Relaxed structures: Pnnm InS(010) on Pnma SnS(100)

4 cells of InS(010) on 4 of SnS(100), with [102] along [001]; the film is strained by +1.6% and −2.8% in the plane and +0.5% along its normal. The learned potential PET-MAD placed the film on the substrate, for up to three pairs of terminations. DFT then relaxed up to 6 Å on each side of the interface, with the rest of the substrate held and the rest of the film rigid, and the same atoms of each slab alone.

The interface (40 In, 72 S and 32 Sn atoms), relaxed in r2SCAN+rVV10:
144
Lattice="0 8.8518 0 -7.9245 -4.4259 0 0 0 64" pbc="T T F"
Sn -4.958 -0.457 7.731
Sn -0.996 -0.458 7.731
Sn -4.958 3.968 7.731
Sn -0.996 3.968 7.731
S -6.939 -2.191 8.095
S -6.939 2.235 8.095
S -2.977 2.235 8.095
S -2.977 6.661 8.095
S -4.96 0.009 10.296
S -0.998 0.009 10.296
S -4.96 4.435 10.296
S -0.998 4.435 10.296
Sn -6.944 -2.687 10.644
Sn -6.944 1.739 10.644
Sn -2.982 1.739 10.644
Sn -2.982 6.165 10.644
Sn -4.953 -1.656 13.342
Sn -4.953 2.77 13.342
Sn -0.991 2.769 13.342
Sn -0.991 7.195 13.342
S -6.934 0.069 13.688
S -2.972 0.069 13.688
S -6.934 4.495 13.688
S -2.972 4.495 13.688
S -4.953 -2.144 15.932
S -4.953 2.282 15.932
S -0.991 2.282 15.932
S -0.991 6.708 15.932
Sn -6.934 -3.869 16.279
Sn -6.934 0.557 16.279
Sn -2.972 0.557 16.279
Sn -2.972 4.983 16.279
Sn -4.953 -0.557 18.924
Sn -4.953 3.869 18.924
Sn -0.991 3.869 18.924
Sn -0.991 8.295 18.924
S -6.934 -2.282 19.27
S -6.934 2.144 19.27
S -2.972 2.144 19.27
S -2.972 6.569 19.27
S -4.953 -0.069 21.514
S -0.991 -0.069 21.514
S -4.953 4.356 21.514
S -0.991 4.356 21.514
Sn -6.934 -2.769 21.86
Sn -6.934 1.656 21.86
Sn -2.972 1.656 21.86
Sn -2.972 6.082 21.86
Sn -4.937 -1.687 24.54
Sn -0.993 7.152 24.503
Sn -4.936 2.703 24.553
Sn -0.989 2.722 24.564
S -6.92 4.451 24.769
S -6.927 0.03 24.89
S -2.957 0.039 24.932
S -2.97 4.447 24.92
S -4.955 -2.179 27.094
S -4.945 2.231 27.141
S -0.97 2.245 27.134
S -0.969 6.679 27.059
Sn -6.921 4.872 27.348
Sn -6.935 0.482 27.455
Sn -2.951 0.524 27.5
Sn -2.955 4.969 27.469
S -3.117 2.546 30.521
S -1.093 5.837 30.502
S -5.119 -0.76 30.556
S -7.162 4.82 30.678
In -3.155 0.318 31.513
In -1.176 3.622 31.521
In -7.147 2.541 31.571
In -5.169 5.897 31.594
In -7.895 -1.538 33.904
In -1.948 -0.424 33.9
In -5.894 1.777 33.911
In -3.905 5.092 33.913
S -7.478 -4.026 34.273
S -5.497 -0.712 34.26
S -3.502 2.603 34.256
S -1.521 5.933 34.254
S -2.517 -0.16 36.346
S -6.479 2.053 36.346
S -0.536 3.16 36.346
S -4.498 5.373 36.346
In -4.901 -0.994 36.717
In -2.92 2.326 36.717
In -6.882 4.538 36.717
In -0.939 5.645 36.717
In -7.852 -3.87 39.283
In -5.871 -0.551 39.283
In -3.89 2.769 39.283
In -1.909 6.088 39.283
S -2.314 -0.276 39.651
S -6.277 1.937 39.651
S -0.333 3.044 39.651
S -4.295 5.256 39.651
S -5.287 -0.826 41.727
S -3.306 2.494 41.727
S -7.268 4.707 41.727
S -1.325 5.813 41.727
In -2.9 0.006 42.093
In -6.862 2.218 42.093
In -0.918 3.325 42.093
In -4.881 5.538 42.093
In -7.873 -1.546 44.66
In -1.929 -0.439 44.66
In -5.892 1.773 44.66
In -3.911 5.093 44.66
S -7.47 -4.031 45.029
S -5.489 -0.711 45.029
S -3.508 2.608 45.029
S -1.527 5.928 45.029
S -2.517 -0.16 47.099
S -6.479 2.053 47.099
S -0.536 3.16 47.099
S -4.498 5.373 47.099
In -4.901 -0.994 47.47
In -2.92 2.326 47.47
In -6.882 4.538 47.47
In -0.939 5.645 47.47
In -7.852 -3.87 50.036
In -5.871 -0.551 50.036
In -3.89 2.769 50.036
In -1.909 6.088 50.036
S -2.314 -0.276 50.404
S -6.277 1.937 50.404
S -0.333 3.044 50.404
S -4.295 5.256 50.404
S -5.29 -0.83 52.501
S -3.309 2.489 52.501
S -7.271 4.702 52.501
S -1.328 5.809 52.501
In -2.901 0.004 52.84
In -6.863 2.217 52.84
In -0.92 3.324 52.84
In -4.882 5.537 52.84
In -7.67 -1.853 55.23
In -1.726 -0.747 55.23
In -5.689 1.466 55.23
In -3.708 4.785 55.23
S -7.739 -4.061 56.247
S -5.757 -0.741 56.247
S -3.776 2.578 56.247
S -1.795 5.897 56.247

The strained slab of Pnnm InS(010) alone (40 In and 40 S atoms), relaxed in r2SCAN+rVV10:
80
Lattice="0 8.8518 0 -7.9245 -4.4259 0 0 0 40.32" pbc="T T F"
S -5.046 -0.83 7.274
S -3.07 2.493 7.279
S -7.034 4.707 7.28
S -1.085 5.81 7.274
In -3.177 0.304 8.324
In -7.14 2.518 8.325
In -1.196 3.624 8.324
In -5.159 5.837 8.324
In -7.905 -1.536 10.694
In -1.961 -0.429 10.694
In -5.923 1.783 10.694
In -3.942 5.103 10.694
S -7.494 -4.026 11.047
S -5.513 -0.707 11.047
S -3.533 2.613 11.047
S -1.551 5.933 11.047
S -2.543 -0.153 13.132
S -6.505 2.06 13.132
S -0.562 3.167 13.132
S -4.524 5.38 13.132
In -4.927 -0.987 13.503
In -2.946 2.333 13.503
In -6.908 4.546 13.503
In -0.965 5.652 13.503
In -7.878 -3.863 16.07
In -5.897 -0.543 16.07
In -3.916 2.776 16.07
In -1.935 6.095 16.07
S -2.34 -0.269 16.437
S -6.303 1.944 16.437
S -0.359 3.051 16.437
S -4.322 5.264 16.437
S -5.313 -0.819 18.513
S -3.332 2.501 18.513
S -7.294 4.714 18.513
S -1.351 5.82 18.513
In -2.925 0.013 18.879
In -6.888 2.225 18.879
In -0.944 3.332 18.879
In -4.907 5.545 18.879
In -7.899 -1.539 21.446
In -1.955 -0.432 21.446
In -5.918 1.781 21.446
In -3.937 5.1 21.446
S -7.496 -4.024 21.815
S -5.515 -0.704 21.815
S -3.534 2.615 21.815
S -1.553 5.935 21.815
S -2.543 -0.153 23.884
S -6.505 2.06 23.884
S -0.562 3.167 23.884
S -4.524 5.38 23.884
In -4.927 -0.987 24.256
In -2.946 2.333 24.256
In -6.908 4.546 24.256
In -0.965 5.652 24.256
In -7.878 -3.863 26.822
In -5.897 -0.543 26.822
In -3.916 2.776 26.822
In -1.935 6.095 26.822
S -2.34 -0.269 27.19
S -6.303 1.944 27.19
S -0.359 3.051 27.19
S -4.322 5.264 27.19
S -5.316 -0.823 29.287
S -3.335 2.497 29.287
S -7.297 4.71 29.287
S -1.354 5.816 29.287
In -2.927 0.012 29.625
In -6.889 2.224 29.625
In -0.946 3.331 29.625
In -4.908 5.544 29.625
In -7.696 -1.846 32.016
In -1.752 -0.74 32.016
In -5.715 1.473 32.016
In -3.734 4.792 32.016
S -7.765 -4.054 33.033
S -5.784 -0.734 33.033
S -3.802 2.585 33.033
S -1.821 5.904 33.033
